Relaxed structures: Sr4TaTi3O12

One point defect at a time was put into Sr4TaTi3O12: Ti-on-Sr antisite; O interstitial; B interstitial. The perfect cell has 40 atoms. Its lattice was held, and the atoms relaxed.

Sr4TaTi3O12 (Im-3m), relaxed in r2SCAN+SOC:
{"group": "Im-3m", "cell": {"a": 7.885}, "sites": [["O", "12d", 0, 0.25, 0.5], ["O", "12e", 0, 0, 0.2498], ["Sr", "8c", 0.25, 0.25, 0.25], ["Ta", "2a", 0, 0, 0], ["Ti", "6b", 0, 0, 0.5]]}

A neutral Ti-on-Sr antisite in Sr4TaTi3O12 (Im-3m), 40-atom cell, relaxed in r2SCAN:
{"group": "R-3m", "cell": {"a": 11.154, "c": 13.661}, "sites": [["O", "18f", 0, 0.2433, 0], ["O", "18g", 0, 0.2525, 0.5], ["O", "18h", 0.0825, 0.1651, 0.1665], ["O", "18h", 0.0839, 0.1678, 0.6666], ["Sr", "3b", 0, 0, 0.5], ["Sr", "9d", 0, 0.5, 0.5], ["Sr", "9e", 0, 0.5, 0], ["Ta", "6c", 0, 0, 0.2499], ["Ti", "3a", 0, 0, 0], ["Ti", "18h", 0.0028, 0.5014, 0.75]]}

A neutral Ti-on-Sr antisite in Sr4TaTi3O12 (Im-3m), 40-atom cell, relaxed in PBEsol:
{"group": "R-3m", "cell": {"a": 11.108, "c": 13.605}, "sites": [["O", "18f", 0, 0.2425, 0], ["O", "18g", 0, 0.2529, 0.5], ["O", "18h", 0.0828, 0.1655, 0.1665], ["O", "18h", 0.0842, 0.1684, 0.6663], ["Sr", "3b", 0, 0, 0.5], ["Sr", "9d", 0, 0.5, 0.5], ["Sr", "9e", 0, 0.5, 0], ["Ta", "6c", 0, 0, 0.2501], ["Ti", "3a", 0, 0, 0], ["Ti", "18h", 0.0031, 0.5016, 0.7501]]}

A neutral Ti-on-Sr antisite in Sr4TaTi3O12 (Im-3m), 40-atom cell, relaxed in r2SCAN+SOC:
{"group": "R-3m", "cell": {"a": 11.151, "c": 13.658}, "sites": [["O", "18f", 0, 0.2435, 0], ["O", "18g", 0, 0.2523, 0.5], ["O", "18h", 0.0825, 0.165, 0.1664], ["O", "18h", 0.0839, 0.1677, 0.6667], ["Sr", "3b", 0, 0, 0.5], ["Sr", "9d", 0, 0.5, 0.5], ["Sr", "9e", 0, 0.5, 0], ["Ta", "6c", 0, 0, 0.2498], ["Ti", "3a", 0, 0, 0], ["Ti", "18h", 0.0027, 0.5014, 0.75]]}

A neutral O interstitial in Sr4TaTi3O12 (Im-3m), 40-atom cell, relaxed in r2SCAN:
{"group": "Amm2", "cell": {"a": 7.887, "b": 11.154, "c": 11.154}, "sites": [["O", "2a", 0, 0, 0.1949], ["O", "4c", 0.2498, 0, 0.0012], ["O", "4c", 0.252, 0, 0.5003], ["O", "4d", 0, 0.115, 0.63], ["O", "4d", 0, 0.1216, 0.863], ["O", "4d", 0, 0.1359, 0.3851], ["O", "4d", 0, 0.171, 0.084], ["O", "4e", 0.5, 0.1226, 0.1246], ["O", "4e", 0.5, 0.1247, 0.3782], ["O", "4e", 0.5, 0.1262, 0.6272], ["O", "4e", 0.5, 0.1262, 0.8742], ["O", "8f", 0.2532, 0.2444, 0.2488], ["Sr", "4c", 0.2324, 0, 0.7605], ["Sr", "4c", 0.2706, 0, 0.2612], ["Sr", "8f", 0.2468, 0.2482, 0.4996], ["Ta", "2a", 0, 0, 0.0248], ["Ta", "2b", 0.5, 0, 0.5082], ["Ti", "2a", 0, 0, 0.5134], ["Ti", "2b", 0.5, 0, 0.011], ["Ti", "4d", 0, 0.2432, 0.2553], ["Ti", "4e", 0.5, 0.2454, 0.7569]]}

A neutral O interstitial in Sr4TaTi3O12 (Im-3m), 40-atom cell, relaxed in PBEsol:
{"group": "Amm2", "cell": {"a": 7.855, "b": 11.108, "c": 11.108}, "sites": [["O", "2a", 0, 0, 0.1956], ["O", "4c", 0.2503, 0, 0.0008], ["O", "4c", 0.2512, 0, 0.5003], ["O", "4d", 0, 0.1154, 0.6314], ["O", "4d", 0, 0.1212, 0.8638], ["O", "4d", 0, 0.1359, 0.3868], ["O", "4d", 0, 0.1714, 0.0837], ["O", "4e", 0.5, 0.1228, 0.125], ["O", "4e", 0.5, 0.1246, 0.3778], ["O", "4e", 0.5, 0.1261, 0.8745], ["O", "4e", 0.5, 0.1268, 0.6272], ["O", "8f", 0.2526, 0.2437, 0.249], ["Sr", "4c", 0.2309, 0, 0.7605], ["Sr", "4c", 0.2715, 0, 0.2604], ["Sr", "8f", 0.2463, 0.2479, 0.4992], ["Ta", "2a", 0, 0, 0.0233], ["Ta", "2b", 0.5, 0, 0.508], ["Ti", "2a", 0, 0, 0.5132], ["Ti", "2b", 0.5, 0, 0.0101], ["Ti", "4d", 0, 0.2423, 0.2548], ["Ti", "4e", 0.5, 0.2458, 0.7566]]}

A neutral O interstitial in Sr4TaTi3O12 (Im-3m), 40-atom cell, relaxed in r2SCAN+SOC:
{"group": "Amm2", "cell": {"a": 7.885, "b": 11.151, "c": 11.151}, "sites": [["O", "2a", 0, 0, 0.1949], ["O", "4c", 0.2498, 0, 0.0012], ["O", "4c", 0.252, 0, 0.5004], ["O", "4d", 0, 0.115, 0.63], ["O", "4d", 0, 0.1216, 0.863], ["O", "4d", 0, 0.1359, 0.3851], ["O", "4d", 0, 0.171, 0.084], ["O", "4e", 0.5, 0.1226, 0.1246], ["O", "4e", 0.5, 0.1247, 0.3782], ["O", "4e", 0.5, 0.1262, 0.6272], ["O", "4e", 0.5, 0.1262, 0.8742], ["O", "8f", 0.2532, 0.2444, 0.2488], ["Sr", "4c", 0.2324, 0, 0.7605], ["Sr", "4c", 0.2706, 0, 0.2613], ["Sr", "8f", 0.2468, 0.2481, 0.4997], ["Ta", "2a", 0, 0, 0.0249], ["Ta", "2b", 0.5, 0, 0.5082], ["Ti", "2a", 0, 0, 0.5134], ["Ti", "2b", 0.5, 0, 0.0111], ["Ti", "4d", 0, 0.2432, 0.2553], ["Ti", "4e", 0.5, 0.2454, 0.757]]}

A neutral B interstitial in Sr4TaTi3O12 (Im-3m), 40-atom cell, relaxed in r2SCAN:
{"group": "Amm2", "cell": {"a": 7.887, "b": 11.154, "c": 11.154}, "sites": [["B", "2a", 0, 0, 0.3273], ["O", "4c", 0.2497, 0, 0.5151], ["O", "4c", 0.251, 0, 0.9903], ["O", "4d", 0, 0.1095, 0.3901], ["O", "4d", 0, 0.1277, 0.638], ["O", "4d", 0, 0.1305, 0.1094], ["O", "4d", 0, 0.1317, 0.8714], ["O", "4e", 0.5, 0.1222, 0.3726], ["O", "4e", 0.5, 0.1257, 0.8676], ["O", "4e", 0.5, 0.1269, 0.1146], ["O", "4e", 0.5, 0.1275, 0.6235], ["O", "8f", 0.249, 0.2397, 0.2501], ["Sr", "4c", 0.2566, 0, 0.7524], ["Sr", "4c", 0.2867, 0, 0.2242], ["Sr", "8f", 0.2543, 0.2499, 0.9967], ["Ta", "2a", 0, 0, 0.9926], ["Ta", "2b", 0.5, 0, 0.5001], ["Ti", "2a", 0, 0, 0.5327], ["Ti", "2b", 0.5, 0, 0.987], ["Ti", "4d", 0, 0.2422, 0.2461], ["Ti", "4e", 0.5, 0.2486, 0.2464]]}

A neutral B interstitial in Sr4TaTi3O12 (Im-3m), 40-atom cell, relaxed in PBEsol:
{"group": "Amm2", "cell": {"a": 7.855, "b": 11.108, "c": 11.108}, "sites": [["B", "2a", 0, 0, 0.3288], ["O", "4c", 0.2489, 0, 0.5156], ["O", "4c", 0.2517, 0, 0.9895], ["O", "4d", 0, 0.1102, 0.3909], ["O", "4d", 0, 0.1283, 0.639], ["O", "4d", 0, 0.129, 0.1107], ["O", "4d", 0, 0.1333, 0.8717], ["O", "4e", 0.5, 0.1223, 0.3719], ["O", "4e", 0.5, 0.1259, 0.8671], ["O", "4e", 0.5, 0.1268, 0.114], ["O", "4e", 0.5, 0.1281, 0.6234], ["O", "8f", 0.2491, 0.2387, 0.2502], ["Sr", "4c", 0.2575, 0, 0.7521], ["Sr", "4c", 0.2863, 0, 0.2223], ["Sr", "8f", 0.2547, 0.2497, 0.9965], ["Ta", "2a", 0, 0, 0.9916], ["Ta", "2b", 0.5, 0, 0.4997], ["Ti", "2a", 0, 0, 0.534], ["Ti", "2b", 0.5, 0, 0.9864], ["Ti", "4d", 0, 0.2407, 0.2468], ["Ti", "4e", 0.5, 0.2481, 0.2461]]}

A neutral B interstitial in Sr4TaTi3O12 (Im-3m), 40-atom cell, relaxed in r2SCAN+SOC:
{"group": "Amm2", "cell": {"a": 7.885, "b": 11.151, "c": 11.151}, "sites": [["B", "2a", 0, 0, 0.3272], ["O", "4c", 0.2497, 0, 0.515], ["O", "4c", 0.251, 0, 0.9904], ["O", "4d", 0, 0.1096, 0.39], ["O", "4d", 0, 0.1276, 0.6381], ["O", "4d", 0, 0.1306, 0.1094], ["O", "4d", 0, 0.1317, 0.8715], ["O", "4e", 0.5, 0.1222, 0.3726], ["O", "4e", 0.5, 0.1257, 0.8676], ["O", "4e", 0.5, 0.1269, 0.1146], ["O", "4e", 0.5, 0.1275, 0.6234], ["O", "8f", 0.249, 0.2397, 0.2501], ["Sr", "4c", 0.2564, 0, 0.7524], ["Sr", "4c", 0.2867, 0, 0.2242], ["Sr", "8f", 0.2542, 0.2499, 0.9967], ["Ta", "2a", 0, 0, 0.9927], ["Ta", "2b", 0.5, 0, 0.5001], ["Ti", "2a", 0, 0, 0.5325], ["Ti", "2b", 0.5, 0, 0.987], ["Ti", "4d", 0, 0.2423, 0.2461], ["Ti", "4e", 0.5, 0.2486, 0.2464]]}
